Relaxed point defects in Ba2HoCu2CoO7 (Pmmm)

Each is one defect in a periodic cell, named by the atoms that it adds and removes. Nearby atoms may have rearranged, and its site needn't be the most stable one. Unless it was free, the lattice is the bulk crystal's, which may come from another functional.

One interstitial O atom (Ba8Co4Cu8Ho4O29), relaxed in r2SCAN+U with the lattice free:
53
Lattice="7.7061 0 0.0001 0 -7.7858 0 -0.0001 19.4645 -11.6657" pbc="T T T"
O 0.002 9.728 -10.314
O 1.926 11.674 -10.258
O 5.785 11.674 -10.258
O 3.855 13.623 -10.323
O 1.922 15.569 -10.27
O 5.789 15.569 -10.27
O 3.855 9.728 -10.229
O 0.002 13.619 -10.214
Cu 1.918 9.729 -10.104
Cu 5.793 9.729 -10.103
Cu 1.937 13.621 -10.105
Cu 5.774 13.621 -10.104
Ba 3.855 7.814 -8.073
Ba 3.855 11.646 -8.052
Ba 0.002 7.705 -8.026
Ba 0.002 11.762 -7.984
O 2.148 5.834 -7.635
O 5.563 5.834 -7.635
O 1.767 9.716 -7.633
O 5.944 9.716 -7.633
O 2.153 3.689 -5.842
O 5.558 3.689 -5.842
O 0.002 5.874 -5.842
Co 1.887 5.9 -5.842
Co 5.824 5.9 -5.842
O 2.207 7.96 -5.842
O 5.504 7.96 -5.842
Co 1.928 9.722 -5.842
Co 5.783 9.722 -5.842
O 1.767 1.931 -4.051
O 5.944 1.931 -4.051
O 2.148 5.834 -4.049
O 5.563 5.834 -4.049
Ba 0.003 -0.08 -3.658
Ba 0.003 3.976 -3.7
Ba 3.856 0.028 -3.611
Ba 3.856 3.86 -3.631
Cu 1.937 -1.95 -1.579
Cu 5.774 -1.95 -1.579
Cu 1.918 1.943 -1.58
Cu 5.793 1.943 -1.58
O 0.003 -1.952 -1.47
O 3.856 1.943 -1.455
O 1.926 -3.898 -1.426
O 5.785 -3.898 -1.426
O 3.856 -1.948 -1.361
O 1.922 -0.002 -1.414
O 5.789 -0.003 -1.414
O 0.002 1.943 -1.37
Ho 0.002 -3.895 -0.019
Ho 3.856 -3.897 -0.015
Ho 0.002 -0.003 0.001
Ho 3.856 -0.004 -0.003

One interstitial Ag atom (AgBa16Co8Cu16Ho8O56, net moment 1 μB), relaxed in r2SCAN+U with the lattice free:
105
Lattice="-7.7116 7.7105 -0.0481 -7.7055 -7.7048 0.008 -19.2403 -0.0369 11.8576" pbc="T T T"
Ho -11.523 -0.017 -0.011
O -13.455 -3.857 1.349
O -9.595 -3.856 1.319
O -15.388 -1.918 1.343
O -17.314 0.002 1.314
O -13.461 -0.004 1.333
O -15.374 1.926 1.288
O -13.445 3.85 1.304
O -11.526 5.775 1.329
O -11.539 -5.784 1.374
O -11.533 -1.937 1.381
O -7.668 -1.941 1.364
O -9.609 -0.014 1.38
O -5.749 -0.012 1.377
O -11.526 1.925 1.363
O -7.682 1.919 1.358
O -9.598 3.86 1.362
Cu -13.459 -1.931 1.494
Cu -9.599 -1.94 1.543
Cu -5.741 -1.936 1.527
Cu -13.45 1.928 1.472
Cu -9.603 1.92 1.549
Cu -5.761 1.917 1.534
Cu -9.608 5.787 1.455
Cu -9.601 -5.778 1.562
Ba -15.252 0.021 3.468
Ba -15.352 3.889 3.541
Ba -15.369 -3.887 3.583
Ba -11.635 -3.828 3.571
Ba -19.355 0.05 3.564
Ba -11.582 3.82 3.596
Ba -11.5 -0.02 3.655
Ba -7.677 -0.034 3.678
O -17.281 2.065 3.93
O -13.566 -5.769 4.042
O -13.414 5.725 4.041
O -9.635 -1.984 4.07
O -13.506 -1.925 4.065
O -13.449 1.914 4.054
O -9.65 1.88 4.072
O -17.341 -1.706 4.365
Co -17.51 2.378 5.695
O -9.919 -0.078 5.843
O -13.867 -0.014 5.843
O -19.094 1.445 5.848
Co -21.001 1.949 5.836
Co -17.257 5.78 5.845
Co -17.221 -5.919 5.92
O -16.535 -4.227 5.902
O -20.795 -3.938 5.9
Co -21.153 -1.995 5.878
Co -13.462 -1.924 5.889
O -21.545 -0.175 5.876
Ag -17.071 -0.05 5.94
Co -13.45 1.881 5.883
O -20.754 3.957 5.86
O -16.679 4.008 5.888
Co -17.243 -2.515 6.01
O -16.996 1.72 7.38
O -21.098 -5.862 7.709
O -25.009 -1.955 7.676
O -21.131 -2.008 7.71
O -17.354 -1.952 7.727
O -25.012 1.842 7.693
O -21.224 1.918 7.691
O -21.099 5.777 7.666
Ba -23.041 -3.929 8.138
Ba -26.862 -0.056 8.137
Ba -23.049 -0.066 8.101
Ba -19.347 -0.011 8.14
Ba -19.26 3.811 8.099
Ba -19.28 -3.949 8.211
Ba -23.019 3.777 8.186
Ba -15.187 -0.065 8.323
Cu -24.979 -1.984 10.219
Cu -21.136 -1.983 10.242
Cu -24.985 1.874 10.215
Cu -21.136 1.877 10.211
Cu -24.99 5.734 10.192
Cu -24.973 -5.841 10.281
Cu -28.824 -1.979 10.262
Cu -28.83 1.875 10.266
O -19.199 1.869 10.341
O -23.047 -5.844 10.447
O -24.969 -3.92 10.382
O -21.12 -3.911 10.438
O -26.903 -1.984 10.39
O -23.058 -1.981 10.408
O -19.212 -1.983 10.42
O -28.826 -0.052 10.434
O -24.991 -0.053 10.417
O -21.138 -0.049 10.387
O -17.275 -0.049 10.428
O -26.91 1.878 10.396
O -23.059 1.88 10.4
O -24.984 3.806 10.387
O -21.116 3.801 10.369
O -23.051 5.73 10.407
Ho -26.912 -3.901 11.793
Ho -23.051 -3.897 11.826
Ho -26.907 -0.049 11.828
Ho -23.064 -0.04 11.803
Ho -19.212 -0.049 11.784
Ho -26.907 3.807 11.792
Ho -23.06 3.801 11.801

One interstitial N atom (Ba16Co8Cu16Ho8NO56, net moment 1 μB), relaxed in r2SCAN+U with the lattice free:
105
Lattice="-7.6713 7.7563 0.0357 -7.6688 -7.754 -0.0251 -19.1833 0.0488 11.8214" pbc="T T T"
Ho -7.679 -3.882 0.003
Ho -11.533 -0.004 0.02
Ho -7.677 0.005 0.042
Ho -3.838 -0.005 0.021
Ho -0.018 -0.015 0.002
Ho -11.514 3.881 0.031
O -11.512 -5.818 1.398
O -13.432 -3.897 1.362
O -9.596 -3.881 1.381
O -15.365 -1.948 1.375
O -11.514 -1.948 1.392
O -7.678 -1.944 1.413
O -17.265 0.003 1.449
O -13.438 0 1.438
O -9.605 -0.009 1.415
O -5.762 -0.005 1.436
O -15.351 1.937 1.435
O -11.523 1.928 1.433
O -7.686 1.927 1.425
O -13.433 3.873 1.449
O -9.599 3.863 1.426
O -11.52 5.81 1.444
Cu -9.596 -5.819 1.558
Cu -13.443 -1.954 1.6
Cu -9.596 -1.946 1.57
Cu -5.761 -1.944 1.596
Cu -13.439 1.935 1.598
Cu -9.605 1.926 1.578
Cu -5.762 1.929 1.593
Cu -9.605 5.811 1.625
Ba -15.45 -3.955 3.583
Ba -11.455 -3.928 3.604
Ba -11.452 -0.008 3.607
Ba -19.171 -0.005 3.722
Ba -15.435 0.004 3.664
Ba -7.66 -0.012 3.709
Ba -15.36 3.885 3.704
Ba -11.501 3.885 3.693
O -13.508 -2.007 3.846
O -13.438 -5.808 4.092
O -17.269 -1.931 4.054
O -9.612 -1.917 4.08
O -9.65 1.88 4.089
O -17.253 1.982 4.092
O -13.441 5.81 4.134
O -13.449 1.974 4.17
Co -13.474 -2.332 5.574
Co -17.214 -5.84 5.893
O -16.975 -4.027 5.878
O -20.867 -3.8 5.941
Co -21.081 -1.912 5.919
Co -17.247 -1.941 5.907
O -21.131 -0.011 5.898
Co -21.053 1.888 5.941
Co -17.279 2.027 5.933
Co -13.331 2.091 5.948
O -17.115 3.944 5.922
Co -17.253 5.843 5.94
O -24.814 -0.011 5.958
O -17.376 0.203 5.958
O -12.85 0.196 5.955
O -20.738 3.715 6.013
N -13.878 -0.648 6.242
O -13.539 -1.518 7.315
O -21.155 -5.779 7.71
O -24.993 -1.918 7.745
O -21.109 -1.901 7.731
O -17.275 -1.927 7.763
O -21.135 1.912 7.756
O -24.922 1.963 7.776
O -17.328 2.076 7.78
Ba -19.175 -3.819 8.146
Ba -19.205 0.036 8.13
Ba -23.027 -3.804 8.152
Ba -23.019 0.02 8.15
Ba -15.583 0.143 8.25
Ba -23.096 3.886 8.167
Ba -19.144 3.902 8.202
Ba -26.727 0.107 8.264
Cu -21.114 -1.892 10.231
Cu -21.116 1.99 10.235
Cu -24.956 5.862 10.248
Cu -24.964 -5.751 10.26
Cu -28.788 -1.875 10.316
Cu -24.946 -1.889 10.259
Cu -28.789 1.984 10.25
Cu -24.938 1.985 10.272
O -23.042 -5.764 10.4
O -24.949 -3.82 10.417
O -21.113 -3.834 10.387
O -26.875 -1.879 10.399
O -23.028 -1.894 10.408
O -19.199 -1.898 10.383
O -28.788 0.048 10.422
O -24.938 0.046 10.444
O -21.112 0.045 10.43
O -17.298 0.055 10.426
O -26.862 1.983 10.424
O -23.025 1.991 10.423
O -19.207 2.002 10.426
O -24.939 3.92 10.402
O -21.113 3.948 10.381
O -23.031 5.877 10.416
Ho -26.864 3.932 11.822
Ho -23.043 3.923 11.824

One interstitial Ni atom (Ba16Co8Cu16Ho8NiO56), relaxed in r2SCAN+U with the lattice free:
105
Lattice="-7.7011 7.7388 -0.0005 -7.6823 -7.7201 -0.0027 -19.2273 0.0249 12.0114" pbc="T T T"
Ho -7.776 -3.804 0.014
O -11.63 -5.737 1.347
O -13.552 -3.796 1.313
O -9.711 -3.809 1.347
O -15.486 -1.875 1.345
O -11.638 -1.871 1.338
O -17.4 0.071 1.342
O -9.703 0.057 1.345
O -7.809 2.001 1.324
O -7.785 -1.88 1.377
O -13.566 0.049 1.38
O -5.872 0.057 1.356
O -15.485 2.002 1.352
O -11.641 1.977 1.377
O -13.552 3.928 1.377
O -9.727 3.923 1.356
O -11.646 5.871 1.367
Cu -9.705 -5.741 1.461
Cu -13.565 -1.876 1.451
Cu -9.706 -1.87 1.519
Cu -9.724 1.989 1.521
Cu -5.887 1.991 1.541
Cu -9.73 5.854 1.512
Cu -5.863 -1.878 1.551
Cu -13.56 1.993 1.561
Ba -11.551 -3.84 3.418
Ba -15.579 0.099 3.526
Ba -15.572 -3.838 3.562
Ba -19.385 0.062 3.599
Ba -11.595 0.065 3.634
Ba -7.807 0.063 3.645
Ba -11.622 3.94 3.715
Ba -15.41 3.97 3.714
O -13.752 -5.652 4.079
O -17.474 -1.8 4.141
O -9.781 -1.832 4.128
O -9.757 1.935 4.102
O -13.619 1.994 4.119
O -13.581 5.881 4.112
O -17.389 1.911 4.249
O -13.55 -2.278 4.478
Co -17.339 -5.782 5.943
O -17.446 -3.89 5.915
O -21.113 -3.749 5.936
Co -17.108 -1.992 5.941
Ni -13.864 -1.019 5.946
O -20.565 -0.119 5.947
Co -21.106 1.745 5.943
Co -13.401 2.1 5.942
Co -17.617 2.476 5.949
O -16.773 4.181 5.944
Co -13.15 -3.418 5.951
Co -21.1 -1.86 5.959
O -15.776 -0.757 5.951
O -24.617 0.115 5.976
O -12.681 0.433 5.98
O -19.495 2.985 5.951
Co -17.277 5.948 5.967
O -21.228 5.475 7.419
O -17.483 -1.809 7.741
O -17.38 1.921 7.652
O -21.31 -5.705 7.783
O -25.158 -1.823 7.782
O -21.252 -1.835 7.797
O -25.134 1.963 7.786
O -21.454 2.085 7.805
Ba -23.093 -3.756 8.209
Ba -19.306 -3.794 8.159
Ba -26.99 0.083 8.294
Ba -23.188 0.084 8.277
Ba -19.374 0.068 8.292
Ba -23.276 3.902 8.29
Ba -15.569 0.105 8.367
Ba -19.251 3.898 8.492
Cu -28.948 2.016 10.345
Cu -28.941 -1.854 10.438
Cu -25.086 -1.853 10.398
Cu -21.251 -1.861 10.359
Cu -25.111 2.004 10.364
Cu -21.263 2.009 10.352
Cu -25.113 5.876 10.37
Cu -25.081 -5.716 10.45
O -21.239 -3.791 10.541
O -19.328 -1.849 10.529
O -28.952 0.07 10.527
O -21.25 0.076 10.541
O -27.026 1.998 10.519
O -23.192 2.016 10.546
O -25.113 3.941 10.507
O -23.184 5.862 10.522
O -23.166 -5.714 10.573
O -25.089 -3.788 10.577
O -23.168 -1.86 10.554
O -27.018 -1.85 10.567
O -25.087 0.075 10.55
O -17.395 0.073 10.565
O -19.326 2 10.552
O -21.247 3.944 10.557
Ho -23.18 0.073 11.95
Ho -19.335 0.068 11.938
Ho -27.037 3.935 11.91
Ho -23.19 3.93 11.907
Ho -23.163 -3.785 11.971
Ho -30.858 0.095 11.98
Ho -27.012 0.089 11.964

One interstitial C atom (Ba16CCo8Cu16Ho8O56), relaxed in r2SCAN+U with the lattice free:
105
Lattice="-7.6776 7.7555 -0.0194 -7.6781 -7.7559 0.0197 -19.1947 -0.03 11.9134" pbc="T T T"
Ho -15.347 -0.003 0.033
Ho -11.526 0.003 0.023
Ho -7.681 -0.006 0.03
Ho -3.821 -0.01 0.031
Ho -7.66 3.887 0.031
Ho -3.85 3.873 -0.01
O -13.437 3.901 1.3
O -11.522 -5.834 1.432
O -9.619 -3.874 1.363
O -15.335 -1.927 1.435
O -11.53 -1.932 1.423
O -7.689 -1.943 1.421
O -9.607 -0.007 1.428
O -7.665 1.915 1.426
O -15.373 1.958 1.37
O -11.493 1.96 1.394
O -9.561 3.874 1.382
O -11.499 5.804 1.425
O -13.432 -3.883 1.451
Cu -5.755 -1.958 1.521
Cu -9.621 -1.932 1.54
O -17.264 0.001 1.468
O -13.425 0.022 1.451
O -5.752 -0.039 1.472
Cu -9.611 -5.822 1.57
Cu -13.432 -1.93 1.611
Cu -9.576 1.923 1.558
Cu -5.754 1.917 1.629
Cu -13.434 1.975 1.602
Cu -9.566 5.828 1.577
Ba -15.622 3.924 3.478
Ba -11.22 3.904 3.524
Ba -11.566 -3.903 3.744
Ba -19.145 -0.019 3.707
Ba -15.369 0.026 3.732
Ba -11.518 0.01 3.704
Ba -7.701 -0.045 3.716
Ba -15.306 -3.912 3.758
O -13.454 2.189 3.851
O -13.446 -5.898 4.092
O -17.225 -1.917 4.103
O -9.678 -1.895 4.133
O -9.554 1.827 4.11
O -17.337 1.926 4.1
O -13.461 -1.877 4.217
O -13.425 5.108 4.52
Co -13.437 3.117 5.311
O -21.145 -0.144 5.676
O -17.228 3.895 5.84
O -17.026 -4.075 5.923
O -13.276 0.406 5.947
Co -21.084 1.777 5.909
Co -17.213 1.962 5.945
Co -17.294 5.792 5.941
Co -17.251 -5.89 5.975
Co -13.448 -2.201 5.997
Co -17.223 -1.977 5.97
O -17.024 0.143 5.997
O -20.873 3.601 5.954
O -24.985 -0.066 6.052
Co -21.081 -1.907 6.248
C -13.391 1.55 6.451
O -21.073 -3.645 6.776
O -21.136 -6.023 7.73
O -21.141 1.742 7.723
O -24.972 -2.028 7.791
O -17.285 -2.01 7.837
O -25.029 1.894 7.794
O -17.24 1.992 7.784
O -21.149 5.829 7.769
O -21.092 -1.587 8.008
Ba -23.028 3.775 8.185
Ba -19.223 3.792 8.161
Ba -23.142 -3.884 8.313
Ba -26.786 -0.14 8.289
Ba -15.464 -0.131 8.272
Ba -23.103 0.002 8.278
Ba -19.105 0.019 8.267
Ba -19.064 -3.898 8.364
Cu -28.799 -1.977 10.325
Cu -21.102 -1.958 10.305
Cu -21.117 1.891 10.341
Cu -24.946 5.778 10.346
Cu -24.947 -5.85 10.357
Cu -24.954 -1.979 10.371
Cu -28.784 1.899 10.414
Cu -24.953 1.893 10.378
O -21.124 3.829 10.433
O -23.025 -5.849 10.505
O -24.951 -3.916 10.471
O -21.1 -3.918 10.484
O -26.874 -1.977 10.498
O -23.037 -1.973 10.526
O -19.179 -1.978 10.543
O -28.786 -0.033 10.528
O -24.958 -0.043 10.54
O -17.269 -0.029 10.518
O -26.871 1.898 10.517
O -23.037 1.889 10.5
O -19.19 1.904 10.46
O -24.941 3.832 10.515
O -23.034 5.782 10.502
O -21.106 -0.023 10.588
Ho -26.873 -3.926 11.852
Ho -23.022 -3.911 11.897
